Relaxed surfaces of MnMg3O4 (Cmmm)

Miller indices refer to the conventional cell with roughly a = 8.6 Å, b = 6.0 Å, c = 3.0 Å. A slab's termination, or an adsorbate's site, needn't be the most stable one. Unless it was free, the lattice is the bulk crystal's, which may come from another functional.

A (021) slab with H2O added as an adsorbate (2 H, 24 Mg, 8 Mn and 33 O atoms), relaxed in r2SCAN+U with the first 16 atoms held:
67
Lattice="8.5433 0 0 0 8.5509 0 0 0 20.821" pbc="T T F"
O 2.066 0.003 5.945
Mn 4.243 0 5.909
O 6.419 0 5.876
O 2.147 4.277 5.876
O 6.339 4.278 5.945
Mn 8.515 4.275 5.91
Mg 8.516 0.001 5.998
Mg 2.107 2.125 6.015
Mg 6.377 2.149 6.015
O 8.509 2.106 5.99
O 4.24 2.175 5.991
Mg 4.244 4.277 5.996
Mg 2.102 6.426 6.014
O 4.237 6.381 5.991
Mg 6.376 6.403 6.016
O 8.508 6.448 5.989
O 0.01 0 8.065
Mg 2.099 0 8.086
O 4.183 0.002 8.119
Mn 6.364 0.001 8.078
O 2.096 2.093 8.103
Mg 4.233 2.134 8.093
Mg 8.504 2.144 8.098
O 6.369 2.184 8.103
Mn 2.09 4.278 8.076
O 4.282 4.278 8.057
Mg 6.374 4.278 8.085
O 8.457 4.279 8.123
Mg 4.231 6.421 8.096
O 6.371 6.371 8.107
Mg 8.504 6.409 8.1
O 2.093 6.461 8.106
O 2.131 0.002 10.202
Mg 4.222 0.001 10.225
Mg 2.087 2.137 10.219
O 4.223 2.094 10.206
Mg 6.361 2.149 10.222
O 8.496 2.179 10.213
Mn 4.233 4.28 10.236
O 6.409 4.276 10.197
Mg 8.49 4.279 10.237
Mg 2.082 6.417 10.233
Mg 6.368 6.407 10.232
O 8.498 6.374 10.24
O 4.221 6.462 10.207
O 6.317 0.006 10.261
O 2.039 4.277 10.257
Mn 8.499 8.542 10.259
Mg 6.331 0.009 12.317
Mg 4.218 2.134 12.297
O 6.338 2.114 12.324
O 2.092 2.172 12.322
Mg 8.485 2.167 12.304
Mg 2.085 4.27 12.314
O 2.101 6.383 12.334
Mg 4.222 6.424 12.296
O 6.337 6.45 12.311
Mn 2.097 0.009 12.379
O 4.253 0.007 12.365
O 8.53 4.25 12.367
O 4.17 4.276 12.439
Mn 6.34 4.277 12.412
Mg 8.476 6.332 12.406
O 8.434 0.073 12.504
H 8.522 7.794 14.082
O 8.524 6.895 14.506
H 0.871 6.778 14.852

A (021) slab with H2O added as an adsorbate (2 H, 24 Mg, 8 Mn and 33 O atoms), relaxed in r2SCAN+U with the first 16 atoms held:
67
Lattice="8.5433 0 0 0 8.5509 0 0 0 20.821" pbc="T T F"
O 2.066 0.003 5.945
Mn 4.243 0 5.909
O 6.419 0 5.876
O 2.147 4.277 5.876
O 6.339 4.278 5.945
Mn 8.515 4.275 5.91
Mg 8.516 0.001 5.998
Mg 2.107 2.125 6.015
Mg 6.377 2.149 6.015
O 8.509 2.106 5.99
O 4.24 2.175 5.991
Mg 4.244 4.277 5.996
Mg 2.102 6.426 6.014
O 4.237 6.381 5.991
Mg 6.376 6.403 6.016
O 8.508 6.448 5.989
Mg 2.099 0 8.086
O 4.183 0.001 8.119
Mn 6.364 0.001 8.078
O 2.096 2.092 8.103
Mg 4.232 2.133 8.093
Mg 8.503 2.143 8.098
O 6.368 2.184 8.103
Mn 2.09 4.278 8.076
O 4.282 4.277 8.057
Mg 6.374 4.278 8.085
O 8.456 4.279 8.123
Mg 4.231 6.421 8.097
O 6.371 6.37 8.107
Mg 8.504 6.409 8.099
O 2.093 6.461 8.106
O 0.01 8.55 8.065
O 2.13 0.002 10.203
Mg 4.221 0.001 10.224
Mg 2.087 2.136 10.219
O 4.223 2.093 10.206
Mg 6.361 2.148 10.221
O 8.496 2.177 10.214
Mn 4.232 4.28 10.235
O 6.408 4.275 10.197
Mg 8.49 4.278 10.236
Mg 2.08 6.417 10.234
Mg 6.369 6.407 10.232
O 8.498 6.373 10.241
O 4.222 6.462 10.207
O 6.317 0.006 10.262
O 2.038 4.276 10.257
Mn 8.499 8.54 10.259
Mg 6.328 0.008 12.317
Mg 4.218 2.134 12.296
O 6.337 2.114 12.323
O 2.093 2.171 12.322
Mg 8.485 2.169 12.305
Mg 2.086 4.269 12.314
O 2.099 6.383 12.332
Mg 4.222 6.423 12.296
O 6.336 6.449 12.309
Mn 2.099 0.008 12.382
O 4.252 0.005 12.366
O 8.53 4.248 12.368
O 4.17 4.276 12.439
Mn 6.338 4.277 12.412
Mg 8.477 6.324 12.413
O 8.435 0.079 12.51
H 8.503 7.833 14.008
O 8.481 6.95 14.482
H 0.8 6.844 14.893

A (021) slab with H2O added as an adsorbate (2 H, 24 Mg, 8 Mn and 33 O atoms), relaxed in r2SCAN+U with the first 16 atoms held:
67
Lattice="8.5433 0 0 0 8.5509 0 0 0 20.821" pbc="T T F"
O 2.066 0.003 5.945
Mn 4.243 0 5.909
O 6.419 0 5.876
O 2.147 4.277 5.876
O 6.339 4.278 5.945
Mn 8.515 4.275 5.91
Mg 8.516 0.001 5.998
Mg 2.107 2.125 6.015
Mg 6.377 2.149 6.015
O 8.509 2.106 5.99
O 4.24 2.175 5.991
Mg 4.244 4.277 5.996
Mg 2.102 6.426 6.014
O 4.237 6.381 5.991
Mg 6.376 6.403 6.016
O 8.508 6.448 5.989
O 0.008 0.001 8.063
Mg 2.101 0.001 8.088
O 4.186 0.002 8.123
Mn 6.363 0.002 8.086
O 2.096 2.093 8.104
Mg 4.234 2.132 8.095
Mg 8.503 2.144 8.095
O 6.369 2.181 8.106
Mn 2.092 4.277 8.075
O 4.283 4.277 8.058
Mg 6.373 4.276 8.087
O 8.455 4.277 8.119
Mg 4.232 6.422 8.095
O 6.368 6.372 8.107
Mg 8.503 6.41 8.094
O 2.095 6.461 8.103
O 2.129 0.002 10.199
Mg 4.222 0.001 10.238
Mg 2.091 2.132 10.219
O 4.224 2.094 10.213
Mg 6.358 2.138 10.234
O 8.496 2.18 10.215
Mn 4.232 4.279 10.236
O 6.409 4.274 10.194
Mg 8.489 4.279 10.224
Mg 2.09 6.422 10.221
Mg 6.359 6.415 10.231
O 8.498 6.374 10.216
O 4.221 6.46 10.212
O 6.316 0.004 10.289
Mn 8.49 0 10.253
O 2.038 4.277 10.252
Mg 4.21 2.138 12.296
O 6.356 2.122 12.335
O 2.081 2.183 12.323
Mg 8.5 2.175 12.283
Mg 2.08 4.279 12.315
O 2.082 6.371 12.325
Mg 4.214 6.416 12.304
O 6.355 6.43 12.31
Mg 8.493 6.382 12.298
Mn 2.096 0 12.411
O 4.229 0.003 12.364
O 4.168 4.276 12.439
Mn 6.347 4.281 12.405
O 8.532 4.276 12.367
Mg 6.292 8.539 12.422
O 8.488 0.004 12.498
H 7.725 0.062 14.09
O 6.843 0.019 14.546
H 6.693 0.901 14.901

A (021) slab with NH3 added as an adsorbate (3 H, 24 Mg, 8 Mn, 1 N and 32 O atoms), relaxed in r2SCAN+U with the first 16 atoms held:
68
Lattice="8.5433 0 0 0 8.5509 0 0 0 20.821" pbc="T T F"
O 2.066 0.003 5.945
Mn 4.243 0 5.909
O 6.419 0 5.876
O 2.147 4.277 5.876
O 6.339 4.278 5.945
Mn 8.515 4.275 5.91
Mg 8.516 0.001 5.998
Mg 2.107 2.125 6.015
Mg 6.377 2.149 6.015
O 8.509 2.106 5.99
O 4.24 2.175 5.991
Mg 4.244 4.277 5.996
Mg 2.102 6.426 6.014
O 4.237 6.381 5.991
Mg 6.376 6.403 6.016
O 8.508 6.448 5.989
O 0.01 0 8.063
Mg 2.1 -0.001 8.086
O 4.184 0.002 8.118
O 2.097 2.094 8.103
Mg 4.233 2.132 8.093
Mg 8.504 2.145 8.098
O 6.367 2.185 8.104
Mn 2.089 4.278 8.076
O 4.282 4.278 8.059
Mg 6.375 4.278 8.085
O 8.456 4.279 8.123
Mg 4.232 6.421 8.098
O 6.37 6.369 8.108
Mg 8.503 6.407 8.1
O 2.093 6.46 8.107
Mn 6.364 8.55 8.077
O 2.138 0.002 10.2
Mg 4.219 0 10.227
Mg 2.087 2.132 10.218
O 4.224 2.095 10.209
Mg 6.363 2.145 10.218
O 8.496 2.183 10.209
Mn 4.23 4.279 10.234
O 6.407 4.277 10.202
Mg 8.491 4.285 10.245
Mg 2.076 6.419 10.235
Mg 6.372 6.409 10.236
O 8.496 6.37 10.236
O 4.224 6.46 10.211
O 6.308 0.003 10.259
O 2.039 4.276 10.258
Mn 8.501 8.537 10.253
Mg 6.343 0.007 12.306
Mg 4.216 2.129 12.294
O 6.344 2.108 12.328
Mg 8.489 2.147 12.291
O 2.09 2.172 12.328
Mg 2.08 4.272 12.305
O 2.107 6.381 12.336
Mg 4.215 6.426 12.293
O 6.326 6.451 12.339
Mn 2.079 0.004 12.389
O 4.252 0.009 12.376
O 8.528 4.243 12.379
O 4.173 4.27 12.449
Mn 6.348 4.274 12.393
Mg 8.488 6.4 12.448
O 8.442 0.04 12.451
N 8.467 6.372 14.666
H 0.195 5.464 15.024
H 7.535 6.567 15.014
H 0.549 7.063 15.062

A (021) slab with NH3 added as an adsorbate (3 H, 24 Mg, 8 Mn, 1 N and 32 O atoms), relaxed in r2SCAN+U with the first 16 atoms held:
68
Lattice="8.5433 0 0 0 8.5509 0 0 0 20.821" pbc="T T F"
O 2.066 0.003 5.945
Mn 4.243 0 5.909
O 6.419 0 5.876
O 2.147 4.277 5.876
O 6.339 4.278 5.945
Mn 8.515 4.275 5.91
Mg 8.516 0.001 5.998
Mg 2.107 2.125 6.015
Mg 6.377 2.149 6.015
O 8.509 2.106 5.99
O 4.24 2.175 5.991
Mg 4.244 4.277 5.996
Mg 2.102 6.426 6.014
O 4.237 6.381 5.991
Mg 6.376 6.403 6.016
O 8.508 6.448 5.989
O 0.011 0.002 8.06
Mg 2.102 0.001 8.084
O 4.184 0.002 8.119
Mn 6.363 0.001 8.08
O 2.097 2.093 8.104
Mg 4.235 2.135 8.094
Mg 8.502 2.147 8.094
O 6.368 2.184 8.106
Mn 2.091 4.277 8.078
O 4.281 4.277 8.062
Mg 6.373 4.277 8.089
O 8.456 4.277 8.121
Mg 4.234 6.419 8.094
O 6.368 6.37 8.106
Mg 8.502 6.406 8.094
O 2.096 6.461 8.104
O 2.136 0.002 10.198
Mg 4.221 0.001 10.227
Mn 8.498 0.001 10.236
Mg 2.089 2.135 10.218
O 4.224 2.093 10.215
Mg 6.361 2.16 10.233
O 8.497 2.184 10.215
O 6.407 4.277 10.203
Mg 8.48 4.277 10.24
Mg 2.089 6.419 10.218
Mg 6.361 6.394 10.233
O 8.496 6.37 10.215
O 4.223 6.461 10.215
O 6.311 0.002 10.257
O 2.04 4.277 10.255
Mn 4.243 4.277 10.252
Mg 6.347 0.002 12.311
Mg 4.215 2.126 12.289
O 6.354 2.086 12.341
Mg 8.491 2.149 12.291
O 2.082 2.167 12.33
Mg 2.074 4.277 12.31
O 2.082 6.387 12.33
Mg 4.215 6.428 12.289
Mg 8.491 6.405 12.291
O 6.354 6.468 12.341
Mn 2.078 0.001 12.4
O 4.25 0.002 12.378
O 0.006 4.277 12.383
O 8.449 0.002 12.451
O 4.145 4.278 12.461
Mn 6.361 4.277 12.546
N 6.241 4.288 14.885
H 5.248 4.277 15.092
H 6.661 3.479 15.327
H 6.639 5.118 15.306

A (021) slab with NH3 added as an adsorbate (3 H, 24 Mg, 8 Mn, 1 N and 32 O atoms), relaxed in r2SCAN+U with the first 16 atoms held:
68
Lattice="8.5433 0 0 0 8.5509 0 0 0 20.821" pbc="T T F"
O 2.066 0.003 5.945
Mn 4.243 0 5.909
O 6.419 0 5.876
O 2.147 4.277 5.876
O 6.339 4.278 5.945
Mn 8.515 4.275 5.91
Mg 8.516 0.001 5.998
Mg 2.107 2.125 6.015
Mg 6.377 2.149 6.015
O 8.509 2.106 5.99
O 4.24 2.175 5.991
Mg 4.244 4.277 5.996
Mg 2.102 6.426 6.014
O 4.237 6.381 5.991
Mg 6.376 6.403 6.016
O 8.508 6.448 5.989
O 0.01 -0.001 8.062
Mg 2.1 0 8.086
O 4.184 0.001 8.118
Mn 6.364 -0.001 8.077
O 2.097 2.093 8.103
Mg 4.232 2.133 8.093
Mg 8.504 2.145 8.097
O 6.368 2.185 8.104
Mn 2.089 4.278 8.076
O 4.282 4.277 8.059
Mg 6.375 4.279 8.085
O 8.456 4.279 8.123
Mg 4.231 6.421 8.097
O 6.37 6.369 8.108
Mg 8.503 6.408 8.1
O 2.093 6.46 8.107
O 2.137 0.001 10.2
Mg 4.219 0 10.227
Mg 2.087 2.132 10.218
O 4.224 2.094 10.209
Mg 6.362 2.145 10.218
O 8.496 2.183 10.208
Mn 4.23 4.279 10.236
O 6.408 4.276 10.202
Mg 8.491 4.285 10.243
Mg 2.077 6.42 10.234
Mg 6.37 6.409 10.237
O 8.495 6.369 10.241
O 4.223 6.459 10.21
O 6.308 0.002 10.258
O 2.039 4.275 10.258
Mn 8.501 8.539 10.253
Mg 6.344 0.008 12.307
Mg 4.216 2.129 12.294
O 6.343 2.107 12.327
Mg 8.489 2.148 12.29
O 2.091 2.17 12.328
Mg 2.081 4.271 12.307
O 2.107 6.38 12.334
Mg 4.214 6.426 12.292
O 6.322 6.45 12.341
Mn 2.079 0.003 12.393
O 4.253 0.008 12.377
O 8.442 0.04 12.449
O 8.528 4.241 12.38
O 4.173 4.27 12.447
Mn 6.349 4.274 12.392
Mg 8.496 6.404 12.44
N 8.392 6.328 14.648
H 7.418 6.46 14.893
H 0.125 5.409 14.974
H 0.395 7.02 15.146

A (021) slab with NH3 added as an adsorbate (3 H, 24 Mg, 8 Mn, 1 N and 32 O atoms), relaxed in r2SCAN+U with the first 16 atoms held:
68
Lattice="8.5433 0 0 0 8.5509 0 0 0 20.821" pbc="T T F"
O 2.066 0.003 5.945
Mn 4.243 0 5.909
O 6.419 0 5.876
O 2.147 4.277 5.876
O 6.339 4.278 5.945
Mn 8.515 4.275 5.91
Mg 8.516 0.001 5.998
Mg 2.107 2.125 6.015
Mg 6.377 2.149 6.015
O 8.509 2.106 5.99
O 4.24 2.175 5.991
Mg 4.244 4.277 5.996
Mg 2.102 6.426 6.014
O 4.237 6.381 5.991
Mg 6.376 6.403 6.016
O 8.508 6.448 5.989
O 0.008 0.001 8.062
Mg 2.101 0.001 8.089
O 4.187 0.002 8.122
Mn 6.363 0.001 8.088
O 2.097 2.093 8.103
Mg 4.234 2.131 8.094
Mg 8.502 2.144 8.094
O 6.368 2.182 8.108
Mn 2.091 4.277 8.074
O 4.283 4.277 8.059
Mg 6.373 4.277 8.088
O 8.455 4.277 8.118
Mg 4.233 6.423 8.094
O 6.368 6.372 8.108
Mg 8.502 6.41 8.094
O 2.096 6.461 8.103
O 2.134 0.001 10.195
Mg 4.226 0.001 10.244
Mg 2.088 2.131 10.217
O 4.224 2.095 10.214
Mg 6.36 2.135 10.235
O 8.496 2.186 10.213
Mn 4.232 4.277 10.235
O 6.407 4.277 10.198
Mg 8.489 4.277 10.226
Mg 2.088 6.423 10.217
Mg 6.359 6.419 10.234
O 8.496 6.367 10.212
O 4.223 6.459 10.213
O 6.31 0.002 10.29
Mn 8.486 0.001 10.251
O 2.039 4.277 10.252
Mg 4.211 2.133 12.289
O 6.354 2.13 12.338
O 2.082 2.183 12.327
Mg 8.496 2.156 12.287
Mg 2.076 4.277 12.311
O 2.081 6.371 12.328
Mg 4.211 6.419 12.288
O 6.353 6.425 12.333
Mg 8.494 6.398 12.288
Mn 2.077 0.001 12.398
O 4.221 0.001 12.375
O 8.475 0.002 12.446
O 4.165 4.277 12.447
Mn 6.35 4.278 12.399
O 8.533 4.277 12.376
Mg 6.347 8.548 12.457
N 6.277 0.054 14.69
H 6.495 0.997 14.991
H 5.344 8.387 15.018
H 6.927 7.977 15.146

A (021) slab (24 Mg, 8 Mn and 32 O atoms), relaxed in r2SCAN+U with the first 16 atoms held:
64
Lattice="8.5433 0 0 0 8.5509 0 0 0 20.821" pbc="T T F"
O 2.066 0.003 5.945
Mn 4.243 0 5.909
O 6.419 0 5.876
O 2.147 4.277 5.876
O 6.339 4.278 5.945
Mn 8.515 4.275 5.91
Mg 8.516 0.001 5.998
Mg 2.107 2.125 6.015
Mg 6.377 2.149 6.015
O 8.509 2.106 5.99
O 4.24 2.175 5.991
Mg 4.244 4.277 5.996
Mg 2.102 6.426 6.014
O 4.237 6.381 5.991
Mg 6.376 6.403 6.016
O 8.508 6.448 5.989
O 0.01 0.001 8.061
Mg 2.102 0.001 8.087
O 4.184 0.001 8.12
Mn 6.362 0.001 8.079
O 2.097 2.093 8.105
Mg 4.232 2.133 8.096
Mg 8.504 2.145 8.097
O 6.368 2.184 8.106
Mn 2.091 4.277 8.078
O 4.282 4.277 8.06
Mg 6.373 4.277 8.086
O 8.456 4.277 8.121
Mg 4.231 6.421 8.097
O 6.368 6.369 8.106
Mg 8.503 6.408 8.095
O 2.095 6.46 8.105
O 2.136 0.001 10.201
Mg 4.219 0.001 10.234
Mn 8.502 -0.001 10.244
Mg 2.088 2.133 10.225
O 4.224 2.094 10.215
Mg 6.36 2.146 10.225
O 8.496 2.184 10.216
Mn 4.23 4.277 10.243
O 6.408 4.277 10.201
Mg 8.49 4.278 10.236
Mg 2.086 6.421 10.227
Mg 6.362 6.408 10.227
O 8.496 6.369 10.215
O 4.224 6.46 10.216
O 6.31 0.001 10.261
O 2.038 4.277 10.261
Mg 6.347 0.002 12.324
Mg 4.217 2.129 12.306
O 6.352 2.106 12.331
O 2.082 2.173 12.331
Mg 8.488 2.15 12.307
Mg 2.076 4.276 12.324
O 2.081 6.381 12.332
Mg 4.217 6.426 12.307
O 6.353 6.448 12.332
Mg 8.489 6.404 12.311
Mn 2.08 0.003 12.413
O 4.254 0.001 12.376
O 8.444 0.003 12.447
O 4.172 4.277 12.446
Mn 6.349 4.276 12.413
O 8.526 4.276 12.378
